Relaxed structures from a DFT study of the bcc Mo(001) / fcc Ir(001) junction

They can include metastable forms and reference structures, such as a clean host or a free molecule. Learned potentials proposed many of the starting structures, and made any amorphous part.

One of the parted halves (Mo70, net moment 8.5 μB), relaxed in r2SCAN with the first 30 atoms held:
70
Lattice="9.8833 0 0 0 9.8833 0 0 0 33" pbc="T T F"
Mo 4.942 0 6.5
Mo 1.977 0.988 6.5
Mo 8.895 1.977 6.5
Mo 5.93 2.965 6.5
Mo 2.965 3.953 6.5
Mo 0 4.942 6.5
Mo 6.918 5.93 6.5
Mo 3.953 6.918 6.5
Mo 0.988 7.907 6.5
Mo 7.907 8.895 6.5
Mo 0 0 8.084
Mo 6.918 0.988 8.084
Mo 3.953 1.977 8.084
Mo 0.988 2.965 8.084
Mo 7.907 3.953 8.084
Mo 4.942 4.942 8.084
Mo 1.977 5.93 8.084
Mo 8.895 6.918 8.084
Mo 5.93 7.907 8.084
Mo 2.965 8.895 8.084
Mo 4.942 0 9.668
Mo 1.977 0.988 9.668
Mo 8.895 1.977 9.668
Mo 5.93 2.965 9.668
Mo 2.965 3.953 9.668
Mo 0 4.942 9.668
Mo 6.918 5.93 9.668
Mo 3.953 6.918 9.668
Mo 0.988 7.907 9.668
Mo 7.907 8.895 9.668
Mo 0 0 11.253
Mo 6.918 0.989 11.253
Mo 3.953 1.976 11.253
Mo 0.988 2.965 11.253
Mo 7.907 3.953 11.253
Mo 4.941 4.942 11.253
Mo 1.977 5.93 11.253
Mo 8.895 6.919 11.253
Mo 5.93 7.906 11.253
Mo 2.965 8.895 11.253
Mo 1.976 0.991 12.835
Mo 8.896 1.974 12.835
Mo 5.929 2.968 12.834
Mo 2.966 3.95 12.835
Mo -0.001 4.945 12.834
Mo 6.92 5.927 12.834
Mo 3.952 6.921 12.835
Mo 0.989 7.904 12.835
Mo 7.906 8.898 12.835
Mo 4.942 9.88 12.835
Mo 6.911 1.002 14.429
Mo 3.96 1.963 14.431
Mo 0.981 2.98 14.431
Mo 7.914 3.939 14.428
Mo 4.935 4.956 14.429
Mo 1.984 5.915 14.431
Mo 8.888 6.932 14.43
Mo 5.937 7.893 14.43
Mo 2.958 8.909 14.431
Mo 0.007 9.869 14.43
Mo 1.872 1.202 15.891
Mo 8.996 1.762 15.892
Mo 5.828 3.18 15.891
Mo 3.072 3.742 15.892
Mo 9.778 5.154 15.892
Mo 7.021 5.715 15.891
Mo 3.85 7.132 15.892
Mo 1.092 7.693 15.892
Mo 7.803 9.109 15.892
Mo 5.047 9.671 15.891

One of the parted halves (Ir65), relaxed in r2SCAN with the first 26 atoms held:
65
Lattice="9.8833 0 0 0 9.8833 0 0 0 33" pbc="T T F"
Ir 6.73 0.574 23.422
Ir 0.648 1.335 23.422
Ir 4.449 2.095 23.422
Ir 8.25 2.855 23.422
Ir 2.168 3.615 23.422
Ir 5.969 4.376 23.422
Ir 9.771 5.136 23.422
Ir 3.689 5.896 23.422
Ir 7.49 6.656 23.422
Ir 1.408 7.417 23.422
Ir 5.209 8.177 23.422
Ir 9.01 8.937 23.422
Ir 2.928 9.697 23.422
Ir 4.829 0.194 25.333
Ir 8.63 0.954 25.333
Ir 2.548 1.715 25.333
Ir 6.349 2.475 25.333
Ir 0.267 3.235 25.333
Ir 4.069 3.995 25.333
Ir 7.87 4.756 25.333
Ir 1.788 5.516 25.333
Ir 5.589 6.276 25.333
Ir 9.39 7.037 25.333
Ir 3.308 7.797 25.333
Ir 7.11 8.557 25.333
Ir 1.028 9.317 25.333
Ir 4.83 0.194 17.781
Ir 8.632 0.954 17.781
Ir 2.55 1.714 17.782
Ir 6.351 2.475 17.781
Ir 0.269 3.235 17.781
Ir 4.071 3.995 17.781
Ir 7.872 4.756 17.782
Ir 1.789 5.516 17.781
Ir 5.592 6.276 17.781
Ir 9.392 7.037 17.782
Ir 3.309 7.797 17.78
Ir 7.112 8.556 17.78
Ir 1.029 9.317 17.782
Ir 6.731 0.574 19.568
Ir 0.649 1.334 19.57
Ir 4.451 2.095 19.57
Ir 8.252 2.855 19.57
Ir 2.17 3.615 19.569
Ir 5.97 4.375 19.57
Ir 9.772 5.135 19.57
Ir 3.69 5.896 19.568
Ir 7.491 6.657 19.57
Ir 1.41 7.416 19.57
Ir 5.21 8.177 19.568
Ir 9.011 8.937 19.57
Ir 2.93 9.697 19.57
Ir 4.83 0.194 21.516
Ir 8.63 0.954 21.516
Ir 2.549 1.715 21.516
Ir 6.35 2.475 21.515
Ir 0.268 3.235 21.516
Ir 4.069 3.995 21.515
Ir 7.87 4.756 21.516
Ir 1.789 5.516 21.516
Ir 5.59 6.276 21.516
Ir 9.391 7.036 21.516
Ir 3.309 7.797 21.516
Ir 7.11 8.557 21.516
Ir 1.028 9.317 21.516
